Relaxed structures: Fddd SrN6(011) on P-3m1 CaZn2As2(10-11)

2 cells of SrN6(011) on 3 of CaZn2As2(10-11), with [2-11] along [1-10-1]; the film is strained by +1.6% and −4.5% in the plane and +2.3% along its normal. The learned potential PET-MAD placed the film on the substrate, for up to three pairs of terminations. DFT then relaxed up to 6 Å on each side of the interface, with the rest of the substrate held and the rest of the film rigid, and the same atoms of each slab alone.

The interface (42 As, 21 Ca, 120 N, 20 Sr and 42 Zn atoms), relaxed in r2SCAN+rVV10:
245
Lattice="-6.2004 -7.8292 0 6.2004 -7.8292 0 0 0 56" pbc="T T F"
Zn -0.004 -13.222 7.108
Zn -2.071 -5.393 7.108
Zn 2.063 -5.393 7.108
As -2.072 -11.954 7.227
As 2.062 -11.954 7.227
As -0.005 -4.125 7.227
Ca -4.143 -9.839 7.55
Ca -0.009 -9.839 7.55
Ca 4.125 -9.839 7.55
As -0.009 -15.559 7.673
As -2.076 -7.73 7.673
As 2.058 -7.73 7.673
Zn -4.141 -6.597 8.577
Zn -0.007 -6.597 8.577
Zn 4.127 -6.597 8.577
Zn -2.067 -11.597 9.729
Zn 2.067 -11.597 9.729
Zn 0 -3.768 9.729
As -4.136 -10.344 10.458
As -0.003 -10.344 10.458
As 4.131 -10.344 10.458
Ca -2.071 -8.187 10.697
Ca 2.063 -8.187 10.697
Ca -0.004 -0.358 10.697
As -4.136 -6.041 10.981
As -0.003 -6.041 10.981
As 4.131 -6.041 10.981
Zn 0 -12.633 11.644
Zn -2.067 -4.803 11.644
Zn 2.067 -4.803 11.644
Zn -4.134 -9.928 12.937
Zn 0 -9.928 12.937
Zn 4.134 -9.928 12.937
As -2.067 -8.695 13.645
As 2.067 -8.695 13.645
As 0 -0.866 13.645
Ca -4.134 -6.547 13.883
Ca 0 -6.547 13.883
Ca 4.134 -6.547 13.883
As 0 -12.228 14.12
As -2.067 -4.399 14.12
As 2.067 -4.399 14.12
Zn -2.067 -10.996 14.828
Zn 2.067 -10.996 14.828
Zn 0 -3.167 14.828
Zn -2.067 -8.291 16.121
Zn 2.067 -8.291 16.121
Zn 0 -0.462 16.121
As -4.134 -7.059 16.829
As 0 -7.059 16.829
As 4.134 -7.059 16.829
Ca 0 -12.74 17.066
Ca -2.067 -4.91 17.066
Ca 2.067 -4.91 17.066
As -2.067 -10.591 17.304
As 2.067 -10.591 17.304
As 0 -2.762 17.304
Zn -4.134 -9.359 18.012
Zn 0 -9.359 18.012
Zn 4.134 -9.359 18.012
Zn -4.134 -6.654 19.305
Zn 0 -6.654 19.305
Zn 4.134 -6.654 19.305
As 0 -13.251 20.013
As -2.067 -5.422 20.013
As 2.067 -5.422 20.013
Ca -2.067 -11.103 20.25
Ca 2.067 -11.103 20.25
Ca 0 -3.274 20.25
As -4.134 -8.955 20.487
As 0 -8.955 20.487
As 4.134 -8.955 20.487
Zn 0 -15.551 21.195
Zn -2.067 -7.722 21.195
Zn 2.067 -7.722 21.195
Zn 0 -12.847 22.488
Zn -2.067 -5.017 22.488
Zn 2.067 -5.017 22.488
As -2.061 -11.622 23.18
As 2.063 -11.589 23.181
As -0.008 -3.807 23.175
Ca -4.139 -9.452 23.399
Ca 4.131 -9.456 23.448
Ca -0.001 -9.447 23.453
As -0.012 -15.132 23.67
As -2.065 -7.303 23.678
As 2.067 -7.295 23.693
Zn -4.141 -6.065 24.36
Zn 4.138 -6.057 24.431
Zn -0.007 -6.078 24.459
Zn -2.074 -11.012 25.576
Zn 2.063 -11.035 25.62
Zn -0.005 -3.211 25.56
As -4.154 -9.894 26.322
As -0.031 -9.882 26.533
As 4.161 -9.933 26.516
Ca 0.001 -15.63 26.606
Ca -2.147 -7.801 26.63
Ca 2.116 -7.796 26.635
As -4.15 -5.651 26.823
Zn 0 -12.235 26.988
As 0.003 -5.737 26.979
As 4.142 -5.657 26.956
Zn -2.038 -4.466 27.009
Zn 2.032 -4.36 27.156
N 2.341 -7.56 29.138
N -3.45 -7.824 29.204
N -5.76 -8.227 29.338
N -4.587 -8.024 29.31
N 2.036 -3.615 29.269
N 2.04 -10.934 29.371
N 1.338 -7.873 29.644
N 2.99 -11.523 29.655
N 3.025 -3.922 29.81
N -2.208 -4.284 29.901
N 0.315 -8.182 30.127
N -2.157 -12.082 30.292
Sr 4.561 -6.786 30.438
Sr -0.105 -2.845 30.535
Sr -0.084 -10.643 30.755
Sr -1.664 -6.665 30.752
N 0.559 -13.211 30.984
N 4.017 -9.194 31.203
N 0.529 -5.277 31.252
N -2.192 -9.185 31.479
N 1.446 -13.674 31.592
N 3.071 -9.62 31.745
N 1.47 -5.815 31.695
N -3.235 -9.597 31.805
N -4.285 -10.009 32.132
N 2.41 -6.369 32.124
N -3.856 -6.312 32.183
N 2.119 -10.061 32.261
N 5.193 -7.094 33.156
N -0.727 -3.228 33.198
N -0.647 -11.178 33.268
N -1.03 -7.044 33.289
N -0.11 -15.452 33.697
N -1.643 -11.617 33.695
N -1.659 -3.735 33.693
N -0.116 -7.604 33.761
N -2.64 -12.044 34.131
N -2.595 -4.225 34.199
N -5.412 -8.126 34.255
N 0.802 -8.134 34.254
Sr 1.418 -10.58 34.773
Sr -3.184 -6.659 34.772
Sr 3.016 -6.659 34.772
Sr 1.418 -2.751 34.773
N -2.594 -9.251 35.231
N 3.606 -9.251 35.231
N 0.827 -13.163 35.255
N 0.828 -5.333 35.255
N -0.15 -13.487 35.828
N -1.622 -9.536 35.831
N 4.578 -9.536 35.831
N -0.151 -5.657 35.828
N -1.124 -13.772 36.422
N -0.65 -9.857 36.403
N -1.124 -5.943 36.422
N -0.65 -2.028 36.403
N 1.998 -11.237 37.332
N -3.762 -7.318 37.331
N 2.438 -7.318 37.331
N 1.998 -3.408 37.332
N 2.97 -11.591 37.886
N -4.735 -7.627 37.917
N 1.466 -7.627 37.917
N 2.97 -3.762 37.886
N -2.264 -11.904 38.479
N -5.691 -7.971 38.496
N 0.509 -7.971 38.496
N -2.264 -4.075 38.479
Sr -0.084 -10.559 38.962
Sr -1.682 -6.651 38.963
Sr 4.518 -6.651 38.963
Sr -0.084 -2.729 38.962
N 0.506 -13.15 39.421
N -2.273 -9.233 39.445
N 3.928 -9.233 39.445
N 0.506 -5.321 39.421
N 1.478 -13.436 40.021
N -3.251 -9.557 40.018
N 2.95 -9.557 40.018
N 1.478 -5.607 40.021
N -4.224 -9.843 40.612
N 1.976 -9.843 40.612
N -3.75 -5.927 40.593
N 2.45 -5.927 40.593
N -0.662 -11.218 41.521
N -1.102 -7.308 41.522
N 5.098 -7.308 41.522
N -0.662 -3.389 41.521
N -0.13 -15.491 42.077
N -1.634 -11.527 42.107
N -0.13 -7.661 42.077
N -1.635 -3.698 42.107
N -2.591 -11.87 42.686
N -5.364 -7.975 42.669
N 0.836 -7.975 42.669
N -2.591 -4.041 42.686
Sr 1.418 -10.55 43.154
Sr -3.184 -6.629 43.153
Sr 3.016 -6.629 43.153
Sr 1.418 -2.721 43.154
N 0.827 -13.133 43.635
N -2.594 -9.221 43.611
N 3.606 -9.221 43.611
N 0.828 -5.304 43.635
N -0.101 -13.572 44.19
N -1.668 -9.642 44.182
N 4.533 -9.642 44.182
N -0.101 -5.743 44.19
N -1.034 -14.046 44.713
N -0.734 -10.103 44.716
N -1.034 -6.217 44.713
N -0.734 -2.274 44.716
N 2.034 -11.012 45.729
N -3.804 -7.113 45.722
N 2.396 -7.113 45.722
N 2.034 -3.183 45.729
N -3.224 -11.483 46.241
N 2.976 -11.483 46.241
N -4.743 -7.579 46.245
N 1.458 -7.579 46.245
N -2.289 -11.94 46.771
N -5.677 -8.026 46.782
N 0.523 -8.026 46.782
N -2.289 -4.111 46.771
Sr -0.087 -10.535 47.291
Sr -1.689 -6.624 47.289
Sr 4.511 -6.624 47.289
Sr -0.087 -2.706 47.291
N 0.34 -12.993 48.144
N -2.122 -9.085 48.136
N 4.079 -9.085 48.136
N 0.34 -5.163 48.144
N 1.38 -13.47 48.458
N -3.159 -9.56 48.462
N 3.041 -9.56 48.462
N 1.38 -5.641 48.458
N -4.165 -10.042 48.769
N 2.035 -10.042 48.769
N -3.811 -6.127 48.752
N 2.389 -6.127 48.752

The strained slab of Fddd SrN6(011) alone (120 N and 20 Sr atoms), relaxed in r2SCAN+rVV10:
140
Lattice="-6.2004 -7.8292 0 6.2004 -7.8292 0 0 0 33.6" pbc="T T F"
N 2.021 -11.094 7.006
N -3.823 -7.182 7.009
N 2.377 -7.182 7.009
N 2.021 -3.264 7.006
N -3.17 -11.565 7.32
N 3.03 -11.565 7.32
N -4.833 -7.653 7.322
N 1.367 -7.653 7.322
N -2.126 -12.033 7.643
N -5.878 -8.119 7.645
N 0.322 -8.119 7.645
N -2.126 -4.204 7.644
Sr -0.095 -10.563 8.476
Sr -1.708 -6.649 8.477
Sr 4.493 -6.649 8.477
Sr -0.096 -2.734 8.476
N 0.494 -13.062 9.002
N -2.298 -9.148 9.007
N 3.902 -9.148 9.007
N 0.494 -5.233 9.003
N 1.428 -13.529 9.53
N -3.23 -9.62 9.533
N 2.97 -9.62 9.533
N 1.428 -5.7 9.531
N -4.166 -10.106 10.044
N 2.034 -10.106 10.044
N -3.835 -6.179 10.044
N 2.366 -6.179 10.044
N -0.741 -10.985 11.062
N -1.063 -7.066 11.061
N 5.138 -7.066 11.061
N -0.74 -3.155 11.062
N -0.134 -15.413 11.553
N -1.668 -11.498 11.561
N -0.134 -7.584 11.553
N -1.668 -3.669 11.561
N -2.594 -11.989 12.079
N -5.406 -8.078 12.066
N 0.794 -8.078 12.066
N -2.594 -4.16 12.079
Sr 1.398 -10.525 12.62
Sr -3.204 -6.604 12.619
Sr 2.996 -6.604 12.619
Sr 1.398 -2.696 12.62
N 0.808 -13.108 13.101
N -2.614 -9.196 13.078
N 3.586 -9.196 13.078
N 0.808 -5.279 13.101
N -0.17 -13.432 13.674
N -1.642 -9.481 13.677
N 4.558 -9.481 13.677
N -0.17 -5.603 13.674
N -0.67 -9.802 14.249
N -0.67 -1.973 14.249
N -1.144 -13.718 14.268
N -1.144 -5.889 14.268
N 1.978 -11.183 15.178
N -3.782 -7.263 15.177
N 2.419 -7.263 15.177
N 1.978 -3.353 15.178
N -3.25 -11.536 15.733
N 2.95 -11.536 15.733
N -4.755 -7.572 15.764
N 1.446 -7.572 15.764
N -2.284 -11.85 16.326
N -5.711 -7.916 16.343
N 0.489 -7.916 16.343
N -2.284 -4.02 16.326
Sr -0.104 -10.504 16.809
Sr -1.702 -6.596 16.81
Sr 4.498 -6.596 16.81
Sr -0.104 -2.675 16.809
N 0.486 -13.096 17.268
N -2.292 -9.178 17.292
N 3.908 -9.178 17.292
N 0.486 -5.266 17.268
N 1.458 -13.381 17.867
N -3.27 -9.502 17.865
N 2.93 -9.502 17.865
N 1.458 -5.552 17.867
N -3.77 -5.873 18.439
N 2.431 -5.873 18.439
N -4.244 -9.788 18.459
N 1.956 -9.788 18.459
N -0.682 -11.163 19.367
N -1.122 -7.253 19.368
N 5.078 -7.253 19.368
N -0.682 -3.334 19.367
N -0.15 -15.436 19.923
N -0.15 -7.607 19.923
N -1.654 -11.472 19.954
N -1.654 -3.643 19.954
N -2.611 -11.816 20.533
N -5.384 -7.92 20.516
N 0.816 -7.92 20.516
N -2.611 -3.987 20.533
Sr 1.398 -10.496 21
Sr -3.204 -6.574 20.999
Sr 2.996 -6.574 20.999
Sr 1.398 -2.667 21
N 0.808 -13.078 21.482
N -2.614 -9.166 21.458
N 3.586 -9.166 21.458
N 0.808 -5.249 21.482
N -0.121 -13.517 22.037
N -1.687 -9.588 22.029
N 4.513 -9.588 22.029
N -0.121 -5.688 22.037
N -1.054 -13.992 22.559
N -0.754 -10.049 22.563
N -1.054 -6.162 22.559
N -0.753 -2.219 22.563
N 2.015 -10.958 23.575
N -3.824 -7.058 23.568
N 2.376 -7.058 23.568
N 2.015 -3.128 23.575
N -3.244 -11.428 24.088
N 2.956 -11.428 24.088
N -4.762 -7.525 24.091
N 1.438 -7.525 24.091
N -2.309 -11.885 24.617
N -5.697 -7.972 24.629
N 0.503 -7.972 24.629
N -2.309 -4.056 24.617
Sr -0.107 -10.48 25.137
Sr -1.709 -6.569 25.136
Sr 4.491 -6.569 25.136
Sr -0.107 -2.651 25.137
N 0.32 -12.938 25.99
N -2.142 -9.03 25.983
N 4.059 -9.03 25.983
N 0.32 -5.109 25.99
N 1.36 -13.415 26.304
N -3.179 -9.505 26.308
N 3.021 -9.505 26.308
N 1.36 -5.586 26.304
N -4.185 -9.987 26.616
N 2.015 -9.987 26.616
N -3.831 -6.072 26.598
N 2.369 -6.072 26.598
